Relaxed point defects in MgPt2Li (Fm-3m)

Each is one defect in a periodic cell, named by the atoms that it adds and removes. Nearby atoms may have rearranged, and its site needn't be the most stable one. Unless it was free, the lattice is the bulk crystal's, which may come from another functional.

One Li vacancy (Li15Mg16Pt32), relaxed in r2SCAN:
63
Lattice="-6.0866 6.0866 -6.0866 6.0866 6.0866 -6.0866 6.0866 -6.0866 -6.0866" pbc="T T T"
Pt 1.523 1.523 -13.694
Pt 4.564 1.523 -13.694
Pt 1.523 4.564 -13.694
Pt 4.564 4.564 -13.694
Li 3.043 0.006 -12.168
Li 0.006 3.043 -12.168
Mg 3.043 3.043 -12.167
Li 6.081 3.043 -12.168
Li 3.043 6.081 -12.168
Pt 1.523 -1.521 -10.651
Pt 4.564 -1.521 -10.651
Pt -1.521 1.523 -10.651
Pt 7.608 1.523 -10.651
Pt -1.521 4.564 -10.651
Pt 7.608 4.564 -10.651
Pt 1.523 7.608 -10.651
Pt 4.564 7.608 -10.651
Pt 1.54 1.54 -10.633
Pt 4.546 1.54 -10.633
Pt 1.54 4.546 -10.633
Pt 4.546 4.546 -10.633
Li 0.006 0.006 -9.13
Mg 3.043 0.006 -9.13
Li 6.081 0.006 -9.13
Mg 9.13 0 -9.13
Mg 0.006 3.043 -9.13
Mg 6.081 3.043 -9.13
Li 0.006 6.081 -9.13
Mg 3.043 6.081 -9.13
Li 6.081 6.081 -9.13
Mg 0 9.13 -9.13
Pt 1.523 -1.521 -7.609
Pt 4.564 -1.521 -7.609
Pt -1.521 1.523 -7.609
Pt 1.54 1.54 -7.627
Pt 4.546 1.54 -7.627
Pt 7.608 1.523 -7.609
Pt 1.54 4.546 -7.627
Pt 4.546 4.546 -7.627
Pt -1.521 4.564 -7.609
Pt 7.608 4.564 -7.609
Pt 1.523 7.608 -7.609
Pt 4.564 7.608 -7.609
Mg 3.043 -3.043 -6.087
Mg 0 0 -6.087
Li 3.043 0.006 -6.092
Mg 6.087 0 -6.087
Mg -3.043 3.043 -6.087
Li 0.006 3.043 -6.092
Mg 3.043 3.043 -6.092
Li 6.081 3.043 -6.092
Mg 0 6.087 -6.087
Li 3.043 6.081 -6.092
Pt 1.523 1.523 -4.566
Pt 4.564 1.523 -4.566
Pt 1.523 4.564 -4.566
Pt 4.564 4.564 -4.566
Li 3.043 -3.043 -3.043
Mg 3.043 0 -3.043
Li -3.043 3.043 -3.043
Mg 0 3.043 -3.043
Li 3.043 3.043 -3.043
Mg 0 0 0

One Mg vacancy (Li16Mg15Pt32), relaxed in r2SCAN:
63
Lattice="-6.0866 6.0866 -6.0866 6.0866 6.0866 -6.0866 6.0866 -6.0866 -6.0866" pbc="T T T"
Pt 4.558 4.558 -13.686
Mg 3.008 3.008 -12.173
Li 6.087 3.043 -12.173
Li 3.043 6.087 -12.173
Pt 1.432 1.432 -10.741
Pt 4.558 4.558 -10.66
Pt 4.573 1.529 -10.644
Pt 7.6 1.529 -10.644
Pt 1.529 4.573 -10.644
Pt 1.529 7.6 -10.644
Mg 3.008 0 -9.165
Mg 9.165 0 -9.165
Mg 0 3.008 -9.165
Mg 0 9.165 -9.165
Li 0 0 -9.094
Li 6.087 0 -9.13
Li 3.043 3.043 -9.13
Mg 6.087 3.078 -9.095
Li 0 6.087 -9.13
Mg 3.078 6.087 -9.095
Pt 1.529 -1.529 -7.6
Pt 4.558 -1.513 -7.616
Pt 7.616 -1.513 -7.616
Pt -1.529 1.529 -7.6
Pt 1.529 1.529 -7.6
Pt 4.558 1.513 -7.616
Pt 7.616 1.513 -7.616
Pt -1.513 4.558 -7.616
Pt 1.513 4.558 -7.616
Pt -1.513 7.616 -7.616
Pt 1.513 7.616 -7.616
Pt 4.654 4.654 -7.519
Mg 3.078 -3.078 -6.087
Li 6.087 -3.007 -6.087
Mg 0 0 -6.087
Li 3.043 0 -6.087
Mg 6.087 0 -6.087
Li 0 3.043 -6.087
Li 6.087 3.007 -6.087
Mg -3.078 3.078 -6.087
Mg 3.078 3.078 -6.087
Li -3.007 6.087 -6.087
Mg 0 6.087 -6.087
Li 3.007 6.087 -6.087
Pt 4.654 -4.654 -4.654
Pt -4.654 4.654 -4.654
Pt 4.654 4.654 -4.654
Pt 1.529 -1.529 -4.573
Pt 4.558 -1.513 -4.558
Pt -1.529 1.529 -4.573
Pt 1.529 1.529 -4.573
Pt 4.558 1.513 -4.558
Pt -1.513 4.558 -4.558
Pt 1.513 4.558 -4.558
Li 0 0 -3.079
Li 3.043 -3.043 -3.043
Mg 3.008 0 -3.008
Li -3.043 3.043 -3.043
Mg 0 3.008 -3.008
Li 3.043 3.043 -3.043
Pt 1.432 -1.432 -1.432
Pt -1.432 1.432 -1.432
Pt 1.432 1.432 -1.432

One Pt vacancy (Li16Mg16Pt31), relaxed in r2SCAN:
63
Lattice="-6.0866 6.0866 -6.0866 6.0866 6.0866 -6.0866 6.0866 -6.0866 -6.0866" pbc="T T T"
Pt 4.599 4.599 -16.745
Mg 6.065 3.038 -15.195
Mg 3.038 6.065 -15.195
Li 6.076 6.076 -15.206
Pt 4.531 1.529 -13.661
Pt 1.529 4.531 -13.661
Pt 4.524 4.524 -13.654
Li 6.1 3.052 -12.182
Li 3.052 6.1 -12.182
Mg 6.065 6.065 -12.168
Mg 0.104 0.104 -12.069
Mg 2.939 2.939 -12.069
Pt 4.613 1.522 -10.652
Pt 7.608 1.522 -10.652
Pt 10.603 1.522 -10.652
Pt 4.531 4.531 -10.659
Pt 1.522 4.613 -10.652
Pt 1.522 7.608 -10.652
Pt 1.522 10.603 -10.652
Pt 4.531 -1.488 -10.645
Pt -1.488 4.531 -10.645
Mg 2.939 0.104 -9.234
Mg 0.104 2.939 -9.234
Mg 6.065 -3.021 -9.135
Li 6.1 -0.009 -9.121
Li 3.054 3.054 -9.119
Mg 6.092 3.065 -9.108
Li 9.116 3.052 -9.121
Mg -3.021 6.065 -9.135
Li -0.009 6.1 -9.121
Mg 3.065 6.092 -9.108
Li 6.078 6.078 -9.144
Li 3.052 9.116 -9.121
Pt 4.599 -4.572 -7.575
Pt 1.529 -1.488 -7.642
Pt 4.524 -1.481 -7.649
Pt -1.488 1.529 -7.642
Pt 1.522 1.522 -7.56
Pt 4.531 1.515 -7.642
Pt 7.608 1.522 -7.608
Pt -1.481 4.524 -7.649
Pt 1.515 4.531 -7.642
Pt -4.572 4.599 -7.575
Pt 4.606 4.606 -7.567
Pt 1.522 7.608 -7.608
Mg 3.038 -3.021 -6.109
Li 6.076 -3.032 -6.098
Li 3.052 -0.009 -6.073
Mg 6.065 0.006 -6.109
Mg -3.021 3.038 -6.109
Li 6.078 3.03 -6.095
Li -0.009 3.052 -6.073
Mg 3.065 3.065 -6.081
Li -3.032 6.076 -6.098
Mg 0.006 6.065 -6.109
Li 3.03 6.078 -6.095
Pt 1.522 -1.522 -4.565
Pt -1.522 1.522 -4.565
Pt 1.522 1.522 -4.565
Pt 4.565 1.522 -4.565
Pt 1.522 4.565 -4.565
Li 3.052 3.052 -3.057
Pt 1.522 1.522 -1.57
